Relaxed structures from a DFT study of a proton bound to O at the 180° domain wall on (110) in polar orthorhombic (Pca21) Hf0.5Zr0.5O2

They can include metastable forms and reference structures, such as a clean host or a free molecule. Learned potentials proposed many of the starting structures, and made any amorphous part.

The defect with the wall at one place (HHf36O144Zr36, charge +1), relaxed in r2SCAN+rVV10:
217
Lattice="10.1258 0 0 5.0629 7.2776 0 0.0004 -2.2373 32.5797" pbc="T T T"
O 2.261 2.009 0.036
O 7.324 2.009 0.036
Zr 7.712 3.936 0.715
Zr 12.774 3.936 0.715
Zr 2.461 0.148 0.827
Zr 7.524 0.148 0.827
O 4.625 2.896 1.023
O 9.688 2.896 1.023
O 6.352 5.622 1.016
O 11.415 5.623 1.016
O 8.893 5.66 1.108
O 13.956 5.66 1.108
O 3.794 0.577 2.452
O 8.857 0.577 2.451
O 7.035 3.269 2.521
O 12.098 3.268 2.521
O 1.252 0.604 2.63
O 6.315 0.605 2.629
Hf 5.077 6.091 2.736
Hf 10.14 6.091 2.738
Hf 5.105 2.312 2.893
Hf 10.168 2.312 2.892
O 4.472 4.251 3.4
O 9.535 4.251 3.4
O 6.96 5.751 3.759
O 12.023 5.751 3.757
Zr 2.562 0.455 4.317
Zr 7.624 0.456 4.315
Zr 7.64 3.97 4.439
Zr 12.702 3.97 4.439
O 3.844 2.119 4.625
O 8.906 2.119 4.623
O 6.361 2.248 4.716
O 11.424 2.247 4.716
O 9.473 6.651 4.655
O 14.536 6.651 4.654
O 1.875 -0.149 6.142
O 6.935 -0.148 6.139
O 3.838 4.305 6.127
O 8.901 4.307 6.127
O 6.353 4.423 6.236
O 11.416 4.422 6.234
Hf 5.091 2.591 6.365
Hf 10.153 2.591 6.364
Hf 5.095 6.102 6.489
Hf 10.156 6.102 6.494
O 4.42 0.772 7.005
O 9.481 0.77 6.999
O 6.927 2.275 7.429
O 11.988 2.273 7.431
Zr 12.684 4.24 7.949
Zr 7.625 4.239 7.95
Zr 2.567 0.485 8.069
Zr 7.625 0.484 8.064
O 8.905 5.916 8.228
O 13.968 5.914 8.22
O 4.396 3.145 8.308
O 9.462 3.146 8.304
O 6.359 6.042 8.345
O 11.419 6.043 8.343
O 3.82 0.802 9.777
O 8.888 0.801 9.758
O 6.925 3.661 9.784
O 11.986 3.652 9.781
O 1.286 0.925 9.875
O 6.338 0.941 9.871
Hf 5.087 6.378 9.972
Hf 10.154 6.377 9.992
Hf 5.088 2.622 10.13
Hf 10.155 2.606 10.121
O 4.405 4.574 10.625
O 9.47 4.566 10.625
O 6.898 6.07 11.102
O 11.986 6.072 11.059
Zr 2.562 0.742 11.595
Zr 7.604 0.763 11.579
Zr 7.635 4.277 11.706
Zr 12.686 4.27 11.699
O 9.45 -0.33 11.932
O 3.846 2.426 11.865
O 8.91 2.417 11.85
O 4.39 -0.343 11.952
O 11.432 2.524 11.968
O 6.363 2.567 11.98
O 6.945 0.144 13.428
O 3.85 4.609 13.371
O 8.921 4.572 13.372
O 1.86 0.128 13.497
O 11.428 4.728 13.468
Hf 5.11 2.911 13.634
Hf 10.186 2.881 13.611
O 6.366 4.752 13.553
Hf 10.139 -0.858 13.692
Hf 5.108 -0.889 13.758
O 4.464 1.098 14.29
O 9.522 1.085 14.286
O 7.001 2.56 14.636
O 12.088 2.606 14.615
Zr 7.702 4.446 15.199
Zr 12.716 4.546 15.204
Zr 2.596 0.846 15.33
Zr 7.612 0.755 15.347
O 3.826 -1.039 15.432
O 8.943 -1.032 15.447
O 4.502 3.509 15.57
O 9.603 3.503 15.553
O 6.349 -1.015 15.651
O 1.415 -1.093 15.96
H 2.049 -1.067 16.816
O 6.325 1.177 16.971
O 11.382 1.197 16.961
O 3.825 1.206 17.096
O 8.853 1.246 17.105
O 7.171 3.84 17.071
O 12.198 3.897 17.051
Hf 4.997 -0.582 17.23
Hf 9.937 -0.554 17.338
Hf 5.17 2.902 17.388
Hf 10.226 2.905 17.401
O 2.816 -0.894 18.042
O 4.777 4.823 18.012
O 9.846 4.836 18.001
O 7.946 -0.853 18.147
Zr 2.507 1.074 18.832
Zr 7.549 1.079 18.858
Zr 7.759 4.525 18.974
Zr 12.822 4.543 18.953
O 5.577 0.028 19.119
O 10.652 0.048 19.146
O 3.87 2.749 19.116
O 8.937 2.753 19.139
O 6.388 2.804 19.224
O 11.46 2.789 19.213
O 3.177 0.375 20.599
O 8.249 0.397 20.626
O 6.421 4.99 20.557
O 11.485 4.983 20.552
O 8.966 5.009 20.732
O 14.026 5.011 20.74
Hf 5.136 3.22 20.874
Hf 10.21 3.214 20.873
Hf 5.122 -0.565 21.007
Hf 10.182 -0.563 21.029
O 5.752 1.375 21.491
O 10.817 1.377 21.508
O 3.252 2.869 21.848
O 8.321 2.877 21.857
Zr 7.664 4.857 22.447
Zr 12.721 4.86 22.447
Zr 2.588 1.091 22.57
Zr 7.651 1.095 22.573
O 1.325 -0.751 22.735
O 6.387 -0.748 22.726
O 3.872 -0.621 22.808
O 8.934 -0.622 22.82
O 5.812 3.777 22.761
O 10.874 3.782 22.763
O 6.386 1.435 24.233
O 11.452 1.436 24.232
O 8.361 4.259 24.243
O 13.423 4.255 24.24
O 3.87 1.552 24.333
O 8.933 1.553 24.337
Hf 5.132 -0.285 24.493
Hf 10.196 -0.284 24.5
Hf 5.137 3.224 24.625
Hf 10.201 3.224 24.625
O 5.809 5.174 25.099
O 10.874 5.175 25.097
O 3.284 -0.597 25.515
O 8.348 -0.597 25.519
Zr 2.609 1.363 26.078
Zr 7.67 1.362 26.079
Zr 7.671 4.881 26.196
Zr 12.734 4.881 26.195
O 6.397 3.044 26.335
O 11.459 3.044 26.335
O 5.816 0.287 26.414
O 10.881 0.288 26.416
O 3.881 3.157 26.437
O 8.944 3.158 26.438
O 3.306 0.763 27.902
O 8.369 0.764 27.903
O 6.398 5.218 27.855
O 11.461 5.218 27.854
O 8.945 5.349 27.935
O 14.008 5.348 27.936
Hf 5.131 3.505 28.121
Hf 10.194 3.505 28.121
Hf 5.148 -0.267 28.255
Hf 10.211 -0.267 28.256
O 5.797 1.702 28.762
O 10.86 1.702 28.763
O 8.309 3.202 29.114
O 13.372 3.202 29.113
Zr 7.675 5.152 29.674
Zr 12.738 5.152 29.674
Zr 2.64 1.381 29.825
Zr 7.703 1.382 29.825
O 1.385 -0.415 29.933
O 6.448 -0.414 29.932
O 5.719 4.155 30.035
O 10.782 4.155 30.035
O 3.936 -0.393 30.124
O 8.998 -0.393 30.124
O 3.903 1.807 31.455
O 8.966 1.807 31.455
O 8.155 4.512 31.529
O 13.218 4.512 31.529
O 6.414 1.855 31.553
O 11.477 1.855 31.553
Hf 5.266 0.05 31.729
Hf 10.329 0.05 31.73
Hf 5.065 3.531 31.856
Hf 10.128 3.53 31.856
O 0.37 -1.824 32.482
O 5.433 -1.823 32.482

The defect with the wall at one place (HHf36O144Zr36, charge +1), relaxed in r2SCAN+rVV10:
217
Lattice="10.1258 0 0 5.0629 7.2776 0 0.0004 -2.2373 32.5797" pbc="T T T"
O 2.261 2.011 0.037
O 7.324 2.011 0.037
Zr 7.712 3.937 0.718
Zr 12.774 3.937 0.718
Zr 2.461 0.149 0.829
Zr 7.523 0.149 0.829
O 4.625 2.898 1.025
O 9.688 2.898 1.025
O 6.352 5.624 1.018
O 11.414 5.624 1.018
O 8.892 5.662 1.111
O 13.955 5.661 1.11
O 3.793 0.578 2.454
O 8.856 0.577 2.453
O 7.033 3.269 2.522
O 12.097 3.268 2.522
O 1.251 0.604 2.631
O 6.314 0.605 2.631
Hf 5.077 6.091 2.738
Hf 10.139 6.091 2.74
Hf 5.104 2.312 2.894
Hf 10.167 2.312 2.894
O 4.471 4.251 3.402
O 9.534 4.251 3.402
O 6.959 5.751 3.76
O 12.023 5.75 3.759
Zr 2.561 0.455 4.318
Zr 7.623 0.455 4.318
Zr 7.638 3.969 4.44
Zr 12.701 3.969 4.441
O 3.843 2.119 4.627
O 8.905 2.119 4.624
O 6.359 2.246 4.717
O 11.422 2.246 4.717
O 9.472 6.651 4.657
O 14.534 6.65 4.655
O 6.932 -0.152 6.141
O 1.873 -0.15 6.143
O 3.836 4.304 6.129
O 8.898 4.305 6.129
O 6.351 4.42 6.235
O 11.414 4.42 6.234
Hf 5.089 2.589 6.366
Hf 10.151 2.588 6.365
Hf 5.092 6.1 6.49
Hf 10.154 6.098 6.495
O 4.419 0.769 7.008
O 9.478 0.769 6.998
O 6.926 2.273 7.43
O 11.986 2.27 7.431
Zr 7.622 4.237 7.95
Zr 12.681 4.236 7.951
Zr 2.564 0.482 8.07
Zr 7.621 0.48 8.065
O 8.902 5.913 8.231
O 13.965 5.911 8.222
O 4.396 3.143 8.308
O 9.463 3.148 8.306
O 6.357 6.038 8.341
O 11.415 6.034 8.344
O 8.886 0.805 9.75
O 3.817 0.8 9.78
O 11.99 3.643 9.786
O 6.921 3.654 9.785
O 1.283 0.924 9.875
O 6.335 0.931 9.866
Hf 5.085 6.375 9.973
Hf 10.15 6.371 9.993
Hf 5.084 2.612 10.129
Hf 10.152 2.603 10.121
O 4.407 4.567 10.632
O 9.478 4.561 10.633
O 6.913 6.068 11.082
O 11.984 6.062 11.058
Zr 2.557 0.73 11.595
Zr 7.603 0.749 11.578
Zr 7.626 4.264 11.704
Zr 12.685 4.267 11.701
O 9.458 -0.33 11.915
O 3.842 2.425 11.869
O 8.908 2.415 11.857
O 4.39 -0.344 11.956
O 6.357 2.537 11.971
O 11.431 2.519 11.976
O 6.93 0.142 13.416
O 8.923 4.565 13.389
O 13.962 4.613 13.387
O 1.86 0.111 13.501
O 6.372 4.707 13.478
O 11.416 4.722 13.493
Hf 5.111 2.916 13.61
Hf 10.183 2.867 13.606
Hf 10.123 -0.87 13.698
Hf 5.085 -0.891 13.77
O 4.445 1.104 14.292
O 9.509 1.064 14.268
O 12.094 2.599 14.636
O 6.976 2.549 14.654
Zr 7.722 4.419 15.217
Zr 12.679 4.562 15.234
Zr 2.621 0.847 15.325
Zr 7.609 0.75 15.356
O 3.757 -1.043 15.484
O 8.862 -1.028 15.485
O 6.312 -0.972 15.604
O 9.562 3.445 15.56
O 4.517 3.565 15.581
O 6.178 5.926 15.694
H 5.528 5.171 15.752
O 3.841 1.143 17.017
O 8.876 1.149 17.042
O 11.403 1.188 17.023
O 6.335 1.224 17.094
O 7.008 3.848 17.085
O 12.019 3.906 17.058
Hf 5.092 -0.599 17.287
Hf 10.106 -0.536 17.401
Hf 5.102 2.902 17.433
Hf 10.152 2.902 17.434
O 4.461 4.88 17.932
O 9.511 4.864 17.907
O 1.903 -0.898 18.279
O 7.004 -0.905 18.262
Zr 2.566 1.041 18.847
Zr 7.586 1.07 18.86
Zr 7.591 4.55 18.996
Zr 12.656 4.548 18.996
O 3.784 2.76 19.096
O 8.846 2.758 19.116
O 4.511 0.041 19.192
O 9.554 0.069 19.244
O 6.285 2.776 19.296
O 11.357 2.752 19.264
O 6.325 4.972 20.617
O 11.385 4.965 20.603
O 2.085 0.401 20.688
O 7.127 0.406 20.697
O 8.878 5.021 20.714
O 13.936 5.029 20.721
Hf 4.954 3.221 20.914
Hf 10.029 3.21 20.907
Hf 5.162 -0.585 21.037
Hf 10.235 -0.592 21.069
O 4.786 1.34 21.636
O 9.878 1.34 21.656
O 7.984 2.932 21.781
O 13.026 2.938 21.773
Zr 7.588 4.855 22.475
Zr 12.636 4.859 22.48
Zr 2.707 1.077 22.588
Zr 7.772 1.075 22.594
O 3.877 -0.729 22.758
O 6.395 -0.688 22.846
O 8.939 -0.729 22.768
O 5.612 3.819 22.767
O 10.668 3.829 22.768
O 1.339 -0.691 22.855
O 6.439 1.501 24.198
O 11.502 1.503 24.201
O 8.266 4.194 24.262
O 13.329 4.194 24.259
O 3.917 1.53 24.367
O 8.979 1.529 24.374
Hf 5.153 -0.265 24.502
Hf 10.219 -0.263 24.51
Hf 5.134 3.232 24.653
Hf 10.196 3.232 24.653
O 5.761 5.173 25.139
O 10.827 5.174 25.137
O 3.263 -0.6 25.49
O 8.328 -0.6 25.493
Zr 2.614 1.376 26.079
Zr 7.675 1.375 26.082
Zr 7.664 4.887 26.2
Zr 12.727 4.887 26.2
O 5.818 0.304 26.403
O 10.883 0.305 26.406
O 6.397 3.044 26.369
O 11.46 3.044 26.37
O 3.88 3.159 26.448
O 8.943 3.16 26.45
O 3.303 0.762 27.9
O 8.367 0.762 27.901
O 6.396 5.232 27.863
O 11.459 5.233 27.862
O 8.945 5.353 27.937
O 14.008 5.353 27.937
Hf 5.133 3.512 28.128
Hf 10.196 3.511 28.128
Hf 5.15 -0.261 28.257
Hf 10.213 -0.262 28.259
O 5.79 1.702 28.77
O 10.852 1.702 28.771
O 8.305 3.205 29.117
O 13.368 3.205 29.116
Zr 7.677 5.157 29.676
Zr 12.739 5.157 29.677
Zr 2.64 1.385 29.827
Zr 7.703 1.386 29.827
O 1.387 -0.411 29.937
O 6.449 -0.411 29.936
O 5.72 4.158 30.04
O 10.783 4.159 30.04
O 3.939 -0.389 30.122
O 9.001 -0.389 30.122
O 3.903 1.809 31.457
O 8.966 1.809 31.458
O 8.156 4.516 31.532
O 13.219 4.516 31.532
O 6.415 1.858 31.555
O 11.478 1.858 31.555
Hf 5.267 0.053 31.731
Hf 10.33 0.053 31.732
Hf 5.065 3.533 31.86
Hf 10.128 3.533 31.86
O 0.371 -1.821 32.485
O 5.434 -1.821 32.484
